Relaxed surfaces of Y2PtAs2 (P63/mmc)

Miller indices refer to the conventional cell with roughly a = 4.2 Å, c = 14.3 Å. A slab's termination, or an adsorbate's site, needn't be the most stable one. Unless it was free, the lattice is the bulk crystal's, which may come from another functional.

A (10-14) slab (20 As, 10 Pt and 20 Y atoms), relaxed in r2SCAN with the first 14 atoms held:
50
Lattice="4.2342 0 0 0 20.514 0 0 0 27.2635" pbc="T T F"
Y 2.117 9.743 11.594
As 2.117 6.646 11.923
As 0 16.029 12.777
Y 0 12.932 13.106
Y 2.117 18.252 13.303
Pt 2.117 4.898 13.632
As 0 10.027 13.632
Pt 2.117 15.155 13.632
As 0 20.284 13.632
Y 2.117 1.801 13.961
Y 0 7.122 14.157
As 0 4.024 14.486
As 2.117 13.407 15.341
Y 2.117 10.31 15.67
As 0 0.837 7.745
Y 0 18.159 8.198
Y 2.117 2.839 8.314
Pt 2.117 20.177 8.322
As 0 4.894 8.489
As 0 15.234 8.519
Y 2.117 6.926 8.925
As 0 9.117 8.877
Pt 2.117 10.293 8.941
Y 0 12.407 9.088
As 2.117 18.742 10.301
Y 2.117 15.508 10.453
Y 0 0.36 10.743
Pt 0 7.663 11.001
Pt 0 17.727 10.996
As 2.117 2.372 11.113
As 2.117 12.626 11.053
Y 0 4.427 11.384
Y 0 15.626 15.88
As 2.117 7.427 16.21
As 2.117 17.682 16.15
Pt 0 2.326 16.268
Pt 0 12.39 16.263
Y 0 19.694 16.521
Y 2.117 4.545 16.811
As 2.117 1.311 16.963
Y 0 7.646 18.176
Pt 2.117 9.761 18.322
Y 2.117 13.127 18.338
As 0 10.937 18.386
As 0 4.819 18.745
As 0 15.16 18.775
Y 2.117 17.215 18.95
Pt 2.117 20.39 18.942
Y 0 1.895 19.065
As 0 19.217 19.518

A (10-13) slab (32 As, 16 Pt and 32 Y atoms), relaxed in r2SCAN with the first 34 atoms held:
80
Lattice="8.4683 0 0 2.1171 18.0749 0 0 0 26.9382" pbc="T T F"
Y 4.234 13.042 11.492
Y 8.468 13.042 11.492
As 4.234 1.357 11.772
As 8.468 1.357 11.772
Y 2.117 3.632 11.977
Y 6.351 3.632 11.977
As 4.234 5.69 12.014
As 8.468 5.69 12.014
Y 2.117 7.747 12.052
Y 6.351 7.747 12.052
As 4.234 10.023 12.257
As 8.468 10.023 12.257
Y 2.117 16.413 12.537
Y 6.351 16.413 12.537
Pt 2.117 0.613 12.742
Pt 6.351 0.613 12.742
As 2.117 13.611 13.469
As 6.351 13.611 13.469
Pt 4.234 8.535 14.196
Pt 8.468 8.535 14.196
Y 2.117 10.81 14.401
Y 6.351 10.81 14.401
As 4.234 17.2 14.681
As 8.468 17.2 14.681
Y 4.234 1.401 14.886
Y 8.468 1.401 14.886
As 2.117 3.458 14.924
As 6.351 3.458 14.924
Y 4.234 5.516 14.962
Y 8.468 5.516 14.962
As 2.117 7.791 15.166
As 6.351 7.791 15.166
Y 4.234 14.181 15.446
Y 8.468 14.181 15.446
As 2.121 17.69 7.844
Pt 4.244 12.959 8.726
Pt 8.457 12.973 8.734
Y 6.343 14.889 8.811
Y 2.121 15.147 8.794
As 2.115 11.905 8.863
As 6.352 11.877 8.914
As 2.152 3.73 8.96
As 6.317 3.726 8.957
As 2.12 7.781 9.099
As 6.348 7.789 9.101
Y 4.238 5.735 9.206
Y 8.464 5.787 9.189
Y 4.219 9.772 9.278
Y 8.483 9.782 9.278
Y 1.917 0.66 9.601
Y 6.553 0.659 9.601
Pt 4.235 2.608 9.679
Pt 8.469 2.869 9.815
As 4.295 15.855 10.584
As 8.405 15.852 10.576
Pt 2.117 10.881 11.216
Pt 6.351 10.88 11.229
Pt 2.117 16.343 15.709
Pt 6.351 16.342 15.722
As 4.173 11.368 16.355
As 8.531 11.371 16.362
Pt 6.351 6.279 17.123
Pt 2.117 6.54 17.259
Y 4.434 8.488 17.337
Y 8.266 8.489 17.338
Y 2.113 3.413 17.732
Y 6.355 3.361 17.75
Y 8.454 17.441 17.66
Y 4.249 17.451 17.66
As 4.231 1.367 17.839
As 8.472 1.359 17.837
As 4.199 5.418 17.978
As 8.502 5.422 17.981
As 2.116 15.346 18.024
Y 6.347 12.076 18.144
Y 2.126 12.334 18.127
As 6.353 15.318 18.075
Pt 4.225 14.264 18.212
Pt 8.479 14.25 18.204
As 6.348 9.532 19.094

A (11-28) slab (32 As, 16 Pt and 32 Y atoms), relaxed in r2SCAN with the first 40 atoms held:
80
Lattice="7.3338 0 0 0 22.1932 0 0 0 25.0864" pbc="T T F"
Y 4.889 8.935 10.386
Y 2.445 20.032 10.386
As 1.222 0.701 10.491
Pt 3.667 0.701 10.491
As 3.667 6.25 10.491
Pt 3.667 11.798 10.491
As 6.111 11.798 10.491
As 3.667 17.346 10.491
Y 2.445 3.564 10.596
Y 4.889 14.661 10.596
Y 1.222 7.319 11.754
Y 6.111 18.416 11.754
As 0 4.634 11.859
Pt 0 10.182 11.859
As 2.445 10.182 11.859
As 0 15.731 11.859
Pt 0 21.279 11.859
As 4.889 21.279 11.859
Y 6.111 1.949 11.964
Y 1.222 13.045 11.964
Y 4.889 5.704 13.122
Y 2.445 16.8 13.122
As 3.667 3.018 13.227
Pt 3.667 8.567 13.227
As 6.111 8.567 13.227
As 3.667 14.115 13.227
As 1.222 19.663 13.227
Pt 3.667 19.663 13.227
Y 2.445 0.333 13.332
Y 4.889 11.43 13.332
Y 1.222 4.088 14.491
Y 6.111 15.185 14.491
As 0 1.403 14.595
Pt 0 6.951 14.595
As 2.445 6.951 14.595
As 0 12.499 14.595
Pt 0 18.048 14.595
As 4.889 18.048 14.595
Y 1.222 9.814 14.7
Y 6.111 20.911 14.7
As 1.139 4.181 7.598
As 6.194 15.277 7.598
Y 2.752 1.061 7.849
As 3.532 9.425 7.794
Y 4.582 12.157 7.849
As 3.801 20.522 7.794
Pt 3.53 3.849 8.087
Y 2.313 6.814 8.075
Pt 3.804 14.945 8.087
Y 5.021 17.911 8.075
Pt 0.275 2.178 8.802
Pt 7.059 13.275 8.802
As 5.14 2.277 9.089
As 7.292 7.796 9.142
Y 1.228 10.444 9.124
As 2.194 13.374 9.089
As 0.042 18.892 9.142
Y 6.106 21.54 9.124
Y 6.211 5.073 9.246
Y 1.123 16.17 9.246
Y 4.789 2.579 15.841
Y 2.544 13.676 15.841
As 3.625 10.953 15.944
As 3.709 22.05 15.944
As 5.861 5.375 15.997
Y 4.895 8.306 15.962
As 1.473 16.472 15.997
Y 2.439 19.402 15.962
Pt 3.392 5.474 16.284
Pt 3.941 16.571 16.284
Y 1.354 0.839 17.011
Pt 0.137 3.804 16.999
Y 5.98 11.935 17.011
Pt 7.197 14.9 16.999
Y 0.915 6.592 17.238
Y 6.419 17.688 17.238
As 7.199 9.324 17.292
As 0.134 20.421 17.292
As 2.527 3.472 17.488
As 4.806 14.569 17.488

A (10-10) slab (12 As, 6 Pt and 12 Y atoms), relaxed in r2SCAN with the first 10 atoms held:
30
Lattice="4.2342 0 0 0 14.3418 0 0 0 27.523" pbc="T T F"
As 2.117 3.585 12.539
Y 2.117 8.826 12.539
Y 2.117 12.686 12.539
As 0 0 13.761
Pt 0 3.585 13.761
As 0 7.171 13.761
Pt 0 10.756 13.761
Y 2.117 1.655 14.984
Y 2.117 5.516 14.984
As 2.117 10.756 14.984
As 2.117 10.756 7.649
Y 0 8.957 8.91
Y 0 12.555 8.91
As 2.117 0.002 10.04
As 2.117 7.168 10.04
Pt 2.117 10.756 10.135
Pt 2.117 3.585 10.178
Y 0 1.595 11.261
Y 0 5.576 11.261
As 0 10.756 11.363
As 0 3.585 16.16
Y 0 8.766 16.262
Y 0 12.747 16.262
Pt 2.117 10.756 17.345
Pt 2.117 3.585 17.388
As 2.117 7.173 17.483
As 2.117 14.339 17.483
Y 0 1.787 18.613
Y 0 5.384 18.613
As 2.117 3.585 19.874
